Relaxed surfaces of ZnAl2S4 (P21)

Miller indices refer to the conventional cell with roughly a = 5.9 Å, b = 10.5 Å, c = 6.3 Å, beta = 116.1°. A slab's termination, or an adsorbate's site, needn't be the most stable one. Unless it was free, the lattice is the bulk crystal's, which may come from another functional.

A (001) slab (8 Al, 16 S and 4 Zn atoms), relaxed in r2SCAN:
28
Lattice="5.9333 0 0 0 10.4469 0 0 0 26.0172" pbc="T T F"
S 2.278 5.426 6.877
S 5.1 3.536 8.27
Al 0.788 5.171 8.446
Al 3.618 5.327 8.613
S 5.247 6.889 8.868
Zn 5.167 2.081 9.913
S 3.812 0.158 10.023
S 2.129 5.083 10.33
Zn 0.424 6.683 10.894
Al 2.228 0.094 11.646
S 0.648 1.736 11.709
S 0.793 8.791 11.822
Al 5.179 10.401 11.851
S 5.505 5.212 12.579
S 3.606 10.436 13.439
S 2.385 3.567 14.195
Al 3.932 5.178 14.166
S 2.53 6.96 14.309
Al 0.95 5.318 14.372
Zn 2.754 1.459 15.123
S 1.048 10.306 15.687
S 5.299 5.381 15.994
Zn 3.944 7.305 16.105
S 3.864 1.665 17.149
Al 5.493 0.104 17.404
Al 2.39 10.395 17.571
S 4.011 8.76 17.747
S 0.9 0.202 19.14
